Relaxed structures from a DFT study of randomly placed Cu vacancies in CuAl2 (I4/mcm); 11.9 per 100 lattice sites, or 36% of the Cu sites

They can include metastable forms, forms that only their symmetry keeps from distorting, and reference structures, such as a clean host or a free molecule. Many lattices were held, and may come from another functional. Learned potentials proposed many of the starting structures, and made any amorphous part.

A periodic cell (140 Al and 45 Cu atoms), relaxed in PBEsol with the lattice free:
185
Lattice="-11.4691 -5.8165 4.8687 -5.7046 11.49 -4.9655 -3.0043 -8.7289 -12.4938" pbc="T T T"
Al -9.602 0.944 -14.984
Al -7.847 -1.166 -14.912
Cu -11.591 -0.08 -13.768
Cu -8.656 2.856 -13.662
Al -10.558 -3.943 -12.612
Al -18.308 -2.08 -12.554
Al -3.86 -6.978 -12.458
Al -13.533 -4.977 -12.517
Al -7.805 -4.921 -12.495
Al -16.403 -3.989 -12.536
Al -6.787 -2.05 -12.5
Al -12.503 -1.936 -12.464
Al -15.424 -1.014 -12.523
Al -9.666 -1.043 -12.543
Al -13.495 0.936 -12.479
Al -10.657 1.81 -12.459
Al -4.866 -3.957 -12.441
Al -7.781 0.889 -12.437
Cu -17.367 -5.93 -11.281
Cu -11.543 -5.922 -11.336
Cu -14.494 -2.95 -11.281
Cu -8.711 -2.945 -11.289
Cu -5.771 -0.037 -11.271
Cu -5.804 -5.907 -11.218
Cu -8.63 2.896 -11.204
Al -19.163 -1.149 -10.17
Al -9.658 -10.551 -10.133
Al -12.432 -9.739 -10.115
Al -16.418 -7.918 -10.05
Al -10.416 -7.864 -10.058
Al -13.477 -6.881 -10.084
Al -15.355 -4.955 -10.053
Al -9.583 -4.947 -10.086
Al -18.262 -3.865 -10.11
Al -12.468 -3.902 -10.087
Al -10.66 -1.912 -10.082
Al -16.421 -1.692 -10.051
Al -13.476 -0.931 -10.101
Al -9.673 0.896 -10.059
Al -15.344 1.038 -10.082
Al -12.624 1.925 -10.104
Al -6.993 -9.635 -10.011
Al -4.874 -7.843 -9.988
Al -7.766 -6.948 -9.959
Al -3.84 -4.859 -9.968
Al -6.693 -3.845 -10.033
Al -4.815 -1.88 -9.969
Al -7.663 -0.96 -9.988
Al -10.619 3.789 -9.972
Al -6.665 1.831 -9.949
Al -7.631 4.841 -9.907
Cu -11.565 -11.685 -8.865
Cu -11.52 -5.906 -8.872
Cu -14.462 -2.918 -8.857
Cu -14.399 -8.853 -8.836
Cu -17.333 -5.882 -8.849
Cu -8.689 -2.934 -8.821
Cu -11.583 0.009 -8.831
Cu -5.813 -5.815 -8.742
Cu -8.628 2.806 -8.735
Cu -5.697 5.681 -8.655
Al -10.504 -9.744 -7.59
Al -12.381 -7.782 -7.581
Al -15.312 -6.822 -7.648
Al -13.4 -4.936 -7.587
Al -7.79 -4.905 -7.552
Al -10.635 -4.044 -7.554
Al -16.416 -3.822 -7.612
Al -12.451 -2.01 -7.638
Al -6.667 -1.871 -7.566
Al -18.186 -1.676 -7.572
Al -15.487 -0.939 -7.58
Al -9.591 -0.937 -7.58
Al -13.526 0.988 -7.62
Al -4.739 1.697 -7.581
Al -16.316 1.768 -7.603
Al -12.624 3.795 -7.619
Al -13.344 -10.76 -7.535
Al -6.947 -7.786 -7.489
Al -9.652 -6.921 -7.512
Al -3.834 -6.647 -7.482
Al -4.731 -3.805 -7.481
Al -3.861 -0.981 -7.501
Al -7.473 0.825 -7.503
Al -10.655 1.932 -7.525
Al -9.587 4.799 -7.517
Al -7.68 6.711 -7.459
Al -6.636 3.674 -7.439
Al -1.911 -4.655 -7.331
Cu -14.303 -8.759 -6.371
Cu -14.377 -2.936 -6.391
Cu -8.713 -2.931 -6.371
Cu -5.832 -5.762 -6.259
Cu -11.58 -0.07 -6.328
Cu -14.43 2.825 -6.304
Cu -8.654 2.763 -6.262
Cu -11.576 5.7 -6.297
Cu -5.73 5.671 -6.192
Cu -8.626 8.606 -6.185
Al -13.245 -6.706 -5.181
Al -12.4 -10.045 -5.053
Al -10.626 -7.767 -5.106
Al -7.897 -6.89 -5.088
Al -15.323 -4.862 -5.139
Al -12.44 -3.948 -5.132
Al -16.26 -2.014 -5.109
Al -4.822 -1.969 -5.123
Al -7.649 -0.993 -5.134
Al -3.981 0.753 -5.056
Al -15.342 0.873 -5.097
Al -9.736 -4.83 -5.036
Al -3.837 -4.636 -5.014
Al -6.925 -3.808 -5.02
Al -10.509 -1.914 -4.99
Al -2.015 -1.251 -5.045
Al -13.387 -1.12 -5.021
Al -9.729 0.832 -5.002
Al -6.664 1.681 -5.02
Al -18.191 1.798 -5.021
Al -12.601 1.757 -4.962
Al -16.238 3.698 -4.992
Al -10.663 3.775 -5.018
Al -7.713 4.719 -4.992
Al -9.654 6.627 -4.969
Al -6.625 7.676 -4.975
Al -4.757 3.662 -4.936
Al -13.392 4.627 -4.937
Cu -14.298 -8.68 -3.928
Cu -5.902 -5.711 -3.803
Cu -8.668 2.738 -3.78
Cu -5.753 5.657 -3.717
Cu -8.571 8.615 -3.729
Al -13.304 -4.842 -2.755
Al -6.708 -1.895 -2.793
Al -12.428 -7.659 -2.727
Al -9.693 -6.809 -2.708
Al -12.483 -2.013 -2.651
Al -3.92 -1.105 -2.692
Al -10.509 -3.969 -2.608
Al -4.776 -3.824 -2.557
Al -1.077 -2.009 -2.564
Al -15.236 -1.192 -2.611
Al -9.574 -1.193 -2.583
Al -7.622 0.788 -2.594
Al -13.38 0.865 -2.553
Al -4.67 1.746 -2.61
Al -16.18 1.827 -2.59
Al -12.461 3.784 -2.552
Al -9.639 4.732 -2.597
Al -7.776 -4.513 -2.495
Al -10.608 1.718 -2.539
Al -6.626 3.703 -2.522
Al -15.339 4.687 -2.525
Al -3.823 4.668 -2.504
Al -13.323 6.546 -2.541
Al -7.633 6.617 -2.458
Al -10.539 7.604 -2.523
Al -1.942 0.83 -2.37
Cu -14.376 -3.111 -1.362
Cu -11.553 -5.871 -1.325
Cu -11.493 -0.179 -1.28
Cu -5.731 -0.104 -1.331
Cu -14.368 2.791 -1.271
Cu -8.606 2.79 -1.307
Cu -11.424 5.7 -1.252
Cu -2.867 2.81 -1.208
Al -7.665 -1.242 -0.26
Al -9.583 -4.874 -0.137
Al -10.509 -2.154 -0.111
Al -15.24 0.788 -0.059
Al -9.468 0.774 -0.075
Al -6.628 1.772 -0.065
Al -12.581 -3.988 -0.006
Al -6.654 -3.951 0.033
Al -13.428 -1.238 -0.025
Al -1.778 -0.929 -0.011
Al -12.388 1.831 -0.036
Al -16.282 3.945 -0.012
Al -4.828 -1.874 0.053
Al -3.907 0.877 0.053
Cu -11.564 -5.894 1.168
Cu -8.595 -3.02 1.168
Cu -11.45 -0.155 1.191
Al -10.543 -4.04 2.447
Al -12.434 -2.114 2.422

A periodic cell (140 Al and 45 Cu atoms), relaxed in PBEsol with the lattice free:
185
Lattice="-2.8737 -2.8533 -12.5456 -2.925 -14.3395 2.5413 -14.3726 2.8147 2.5189" pbc="T T T"
Cu -5.715 -5.75 -11.288
Cu -8.646 -2.901 -11.284
Al -4.691 -7.704 -10.092
Al -9.729 -4.85 -10.067
Al -12.496 -3.994 -10.135
Al -7.627 -12.348 -9.988
Al -9.605 -10.398 -9.983
Al -6.789 -9.554 -9.983
Al -10.573 -7.625 -10.047
Al -7.707 -6.735 -10.015
Al -3.752 -4.722 -10.022
Al -6.647 -3.784 -10.026
Al -10.661 -1.919 -10.044
Al -16.299 -1.81 -9.956
Al -13.415 -0.89 -10.049
Al -6.616 -15.201 -9.901
Cu -8.588 -14.286 -8.752
Cu -11.542 -11.424 -8.764
Cu -11.603 -5.811 -8.762
Cu -5.712 -5.785 -8.778
Cu -14.388 -2.877 -8.813
Cu -8.679 -2.904 -8.8
Cu -2.811 -2.865 -8.694
Al -12.461 -1.912 -7.657
Al -7.585 -10.486 -7.558
Al -13.486 -10.167 -7.563
Al -6.813 -7.728 -7.585
Al -18.181 -7.642 -7.579
Al -7.716 -4.849 -7.562
Al -16.277 -3.938 -7.588
Al -9.672 -0.964 -7.604
Al -7.574 -16.235 -7.488
Al -10.585 -15.276 -7.488
Al -12.542 -13.421 -7.532
Al -6.628 -13.296 -7.539
Al -9.593 -12.354 -7.482
Al -4.722 -9.592 -7.518
Al -10.622 -9.461 -7.549
Al -15.269 -6.881 -7.461
Al -3.762 -6.778 -7.484
Al -10.642 -3.954 -7.464
Al -4.815 -3.789 -7.501
Al -6.708 -1.861 -7.494
Al -18.222 -13.247 -7.403
Al -15.364 -12.384 -7.447
Al -19.101 -10.362 -7.419
Al -16.211 -9.565 -7.364
Al -9.71 -6.706 -7.446
Al -13.434 -4.71 -7.442
Al -15.302 -1.062 -7.418
Al -12.585 -7.545 -7.303
Cu -11.658 -11.444 -6.289
Cu -8.697 -8.631 -6.274
Cu -17.191 -5.826 -6.252
Cu -5.754 -5.787 -6.284
Cu -8.688 -2.902 -6.288
Cu -11.546 -0.074 -6.314
Cu -8.632 -14.318 -6.233
Cu -5.706 -11.448 -6.219
Cu -2.856 -2.838 -6.209
Al -16.297 -13.357 -5.121
Al -13.533 -12.563 -5.08
Al -9.655 -10.577 -5.053
Al -15.266 -4.721 -5.101
Al -13.443 -1.079 -5.107
Al -7.677 -0.905 -5.05
Al -10.548 -13.417 -4.986
Al -19.128 -12.552 -4.975
Al -3.764 -10.579 -5.014
Al -15.374 -10.494 -4.979
Al -18.207 -9.664 -5.005
Al -6.706 -9.607 -4.964
Al -12.741 -9.536 -4.97
Al -16.216 -7.733 -4.984
Al -4.719 -7.737 -5.05
Al -10.717 -7.566 -4.976
Al -7.728 -6.722 -5.008
Al -9.763 -4.882 -5.008
Al -3.77 -4.845 -5.005
Al -12.446 -4.126 -5.01
Al -6.709 -3.8 -5.044
Al -16.183 -2.01 -4.951
Al -10.658 -1.911 -4.996
Al -4.83 -1.821 -4.989
Al -6.782 -15.208 -4.882
Al -4.737 -13.331 -4.91
Al -7.614 -12.439 -4.941
Al -13.545 -6.845 -4.869
Cu -11.596 -11.512 -3.778
Cu -8.711 -8.674 -3.758
Cu -2.833 -8.679 -3.772
Cu -5.761 -5.769 -3.771
Cu -8.714 -2.884 -3.796
Cu -17.252 -11.547 -3.735
Cu -14.222 -2.933 -3.693
Cu -2.848 -2.822 -3.739
Al -4.793 -9.69 -2.553
Al -10.669 -3.938 -2.552
Al -9.733 -0.924 -2.556
Al -6.847 -13.346 -2.513
Al -3.85 -12.543 -2.457
Al -9.719 -12.444 -2.461
Al -13.536 -10.643 -2.544
Al -7.623 -10.611 -2.536
Al -10.656 -9.659 -2.47
Al -12.573 -7.717 -2.513
Al -6.67 -7.69 -2.516
Al -15.371 -6.956 -2.543
Al -9.692 -6.733 -2.538
Al -3.855 -6.697 -2.529
Al -13.385 -4.974 -2.541
Al -7.691 -4.853 -2.533
Al -1.903 -4.806 -2.533
Al -16.229 -3.988 -2.537
Al -4.845 -3.835 -2.512
Al -6.762 -1.949 -2.509
Al -0.885 -1.734 -2.53
Al -12.398 -1.555 -2.517
Al -15.249 -0.977 -2.459
Al -3.818 -0.885 -2.455
Al -4.729 -15.172 -2.431
Al -12.637 -13.362 -2.429
Al -15.469 -12.644 -2.37
Al -16.328 -9.792 -2.35
Al -13.474 1.109 -2.423
Al -18.201 -13.316 -2.326
Cu -8.636 -8.658 -1.276
Cu -2.872 -8.627 -1.261
Cu -8.728 -2.909 -1.284
Cu -2.829 -2.839 -1.251
Cu -8.733 -14.293 -1.166
Cu -5.756 -11.513 -1.209
Cu -14.427 -8.807 -1.19
Cu -11.527 -5.838 -1.227
Cu -14.247 -2.938 -1.235
Cu -5.812 -0.006 -1.215
Al -12.47 -9.674 -0.098
Al -4.834 -7.585 -0.074
Al -7.676 -6.666 -0.068
Al -3.915 -4.798 -0.08
Al -10.677 -1.901 -0.132
Al -9.689 0.928 -0.056
Al -10.705 -13.342 0.044
Al -13.57 -12.599 0.01
Al -9.707 -10.576 -0.019
Al -6.69 -9.605 0.041
Al -10.593 -7.663 0.039
Al -1.877 -6.644 -0.037
Al -15.24 -4.941 0.003
Al -6.814 -3.849 -0.047
Al -4.827 -1.98 0.006
Al -7.785 -1.046 0.03
Al -13.407 -0.918 -0.007
Al -4.783 -13.322 0.123
Al -7.633 -12.394 0.136
Al -3.909 -10.515 0.075
Al -16.235 -7.797 0.109
Al -13.371 -6.936 0.117
Al -9.697 -4.741 0.103
Al -1.799 -0.897 0.085
Al -15.5 -10.588 0.192
Al -12.408 -4.08 0.177
Cu -2.885 -8.537 1.237
Cu -5.793 -5.717 1.215
Cu -14.333 -2.957 1.233
Cu -11.52 -0.026 1.242
Cu -11.642 -11.457 1.28
Cu -8.647 -8.618 1.25
Al -15.402 -12.426 2.519
Al -7.611 -10.532 2.512
Al -13.5 -10.353 2.502
Al -10.635 -9.498 2.505
Al -15.286 -6.744 2.495
Al -9.722 -6.662 2.46
Al -12.474 -1.994 2.51
Al -15.243 -1.045 2.524
Al -6.694 -13.354 2.559
Al -9.629 -12.39 2.572
Al -16.252 -9.56 2.557
Al -12.441 -7.427 2.628
Al -10.639 -4.066 2.62
Al -13.384 -4.759 2.68
Cu -11.582 -11.458 3.781
Cu -14.37 -8.526 3.843
Cu -17.244 -11.412 3.869

A periodic cell (140 Al and 45 Cu atoms), relaxed in PBEsol with the lattice free:
185
Lattice="11.7955 -5.5538 -0.0475 -3.0548 -8.4411 12.3529 -2.9882 -8.5047 -12.3849" pbc="T T T"
Cu 8.8 -14.011 -11.148
Al 6.808 -13.083 -9.957
Al 3.929 -12.125 -9.975
Al 1.887 -10.299 -9.882
Al -0.98 -9.438 -9.851
Cu 2.867 -14.132 -8.727
Cu 5.861 -11.174 -8.738
Cu -2.987 -8.527 -8.651
Cu 2.88 -8.341 -8.685
Al 6.801 -15.096 -7.463
Al -1.185 -13.233 -7.514
Al 4.883 -13.205 -7.516
Al 1.835 -12.182 -7.508
Al 7.862 -12.105 -7.486
Al -1.976 -10.498 -7.497
Al 3.831 -10.33 -7.481
Al 6.817 -9.211 -7.503
Al 0.898 -9.421 -7.45
Al -0.977 -7.492 -7.439
Cu 2.866 -14.165 -6.277
Cu 5.854 -11.232 -6.279
Cu -0.09 -11.377 -6.226
Cu -3.002 -8.542 -6.215
Cu 2.903 -8.38 -6.216
Cu -0.034 -5.549 -6.22
Al 6.824 -18.826 -5.086
Al -1.217 -15.077 -5.086
Al 4.874 -15.114 -5.081
Al 3.867 -12.185 -5.057
Al 1.703 -16.032 -4.957
Al 7.748 -16.037 -5.035
Al 0.851 -13.306 -4.978
Al 6.796 -13.201 -5.017
Al -2.097 -12.352 -5.009
Al 1.917 -10.373 -4.994
Al 7.849 -10.26 -5.035
Al -1.004 -9.392 -4.979
Al 4.926 -9.258 -5.022
Al 0.913 -7.516 -4.972
Al 6.837 -7.356 -4.953
Al -2.013 -6.533 -4.979
Al -0.983 -3.609 -4.962
Al 3.996 -6.45 -4.93
Cu 5.828 -16.954 -3.774
Cu 2.892 -14.141 -3.812
Cu 5.862 -11.228 -3.818
Cu 2.933 -8.398 -3.76
Cu 8.809 -8.31 -3.767
Cu -3.078 -14.239 -3.718
Cu -0.065 -11.341 -3.744
Cu -2.99 -8.494 -3.74
Cu -0.038 -5.573 -3.721
Al 4.84 -13.148 -2.58
Al 2.01 -12.22 -2.554
Al 4.818 -18.821 -2.484
Al 1.821 -17.755 -2.486
Al -2.113 -16.069 -2.456
Al 3.851 -15.94 -2.484
Al 6.895 -14.944 -2.515
Al -1.145 -13.292 -2.495
Al 7.777 -12.155 -2.503
Al -2.075 -10.399 -2.514
Al 3.972 -10.298 -2.509
Al 9.801 -10.231 -2.509
Al 6.914 -9.368 -2.508
Al 1.016 -9.331 -2.509
Al -1.078 -7.492 -2.466
Al 1.864 -6.57 -2.456
Al 3.916 -4.72 -2.468
Al -5.037 -15.125 -2.438
Al 1.003 -14.957 -2.429
Al -3.994 -12.347 -2.446
Al 4.851 -7.572 -2.447
Al 10.714 -7.436 -2.412
Al 7.821 -6.515 -2.438
Al 0.909 -3.713 -2.44
Cu 5.842 -16.823 -1.278
Cu -0.014 -11.313 -1.321
Cu 2.835 -19.716 -1.226
Cu -0.118 -16.839 -1.247
Cu 5.84 -5.676 -1.231
Cu 2.89 -2.726 -1.213
Al 3.922 -12.183 -0.241
Al 4.689 -14.93 -0.056
Al 6.862 -13.109 -0.149
Al -2.053 -12.24 -0.113
Al 7.715 -10.318 -0.111
Al 1.977 -10.248 -0.095
Al -1.184 -9.399 -0.11
Al 4.753 -9.404 -0.081
Al 0.958 -7.601 -0.133
Al -2.01 -6.601 -0.101
Al 1.91 -4.782 -0.091
Al -1.098 -3.794 -0.09
Al 4.815 -20.589 -0.048
Al 0.895 -18.741 0.02
Al 6.779 -18.701 -0.005
Al 3.891 -17.784 -0.025
Al -2.048 -17.732 0.031
Al -4.122 -15.956 -0.015
Al 1.869 -15.946 0.034
Al 7.764 -15.922 -0.047
Al -1.026 -14.922 0.016
Al 1.29 -13.199 -0.047
Al 6.887 -7.588 -0.017
Al 3.854 -6.734 0.012
Al 9.84 -6.544 -0.019
Al 7.887 -4.661 0.033
Al 4.929 -3.655 -0.019
Al 0.885 -1.878 0.059
Cu -0.033 -11.337 1.119
Cu -0.029 -5.682 1.117
Cu -3.05 -14.045 1.222
Cu 5.771 -11.309 1.167
Cu -3.029 -8.486 1.225
Cu 8.794 -8.475 1.208
Cu 5.873 -5.609 1.228
Cu 2.949 -2.797 1.244
Al 3.782 -15.903 2.312
Al 4.551 -13.188 2.318
Al 0.955 -9.403 2.315
Al 1.94 -6.626 2.29
Al 4.751 -18.664 2.352
Al 1.723 -17.741 2.376
Al 0.948 -14.94 2.368
Al 6.731 -14.894 2.373
Al 7.704 -12.115 2.443
Al 3.821 -10.428 2.381
Al 9.893 -10.392 2.429
Al 4.849 -7.625 2.419
Al -0.999 -7.522 2.448
Al 10.811 -7.542 2.428
Al 1 -3.836 2.448
Al -2.107 -15.931 2.455
Al -4.976 -14.95 2.511
Al -1.125 -13.098 2.506
Al 1.809 -12.288 2.504
Al -4.019 -12.114 2.468
Al -1.841 -10.351 2.511
Al 6.821 -9.473 2.486
Al 7.894 -6.513 2.455
Al 3.856 -4.685 2.461
Cu 5.779 -16.774 3.612
Cu 2.856 -8.514 3.603
Cu 8.841 -8.499 3.704
Cu -3.023 -8.438 3.709
Al 4.67 -14.815 4.733
Al 6.788 -18.689 4.837
Al 3.964 -12.139 4.816
Al 1.728 -10.379 4.821
Al 4.838 -9.468 4.833
Al 0.898 -7.358 4.776
Al 3.841 -6.542 4.836
Al 1.824 -15.786 4.863
Al 7.78 -15.843 4.908
Al -1.175 -14.863 4.873
Al 0.869 -13.032 4.92
Al -2.004 -12.13 4.886
Al 6.855 -7.629 4.886
Al -1.857 -6.555 4.91
Al 6.884 -13.131 5.01
Al 7.819 -10.364 4.977
Al -1.063 -9.244 4.982
Al -0.994 -3.909 4.966
Cu 5.747 -16.707 6.097
Cu 2.841 -13.919 6.144
Cu 2.841 -8.462 6.085
Cu 5.859 -11.247 6.21
Cu -0.138 -11.141 6.222
Al 6.966 -14.857 7.413
Al -1.094 -13.097 7.416
Al -2.111 -10.113 7.435
Al 6.874 -9.303 7.385
Al -1.231 -7.516 7.392
Al 4.73 -13.123 7.486
Al 7.83 -12.245 7.488
Al 1.858 -12.126 7.509
Al 3.852 -10.241 7.462
Al 1.004 -9.285 7.462
Cu 5.796 -11.232 8.689
Cu -0.137 -11.116 8.713
Al 6.953 -13.177 9.929
Al 3.799 -12.189 9.923
Al 1.923 -10.252 9.912
Al -1.454 -9.277 9.972
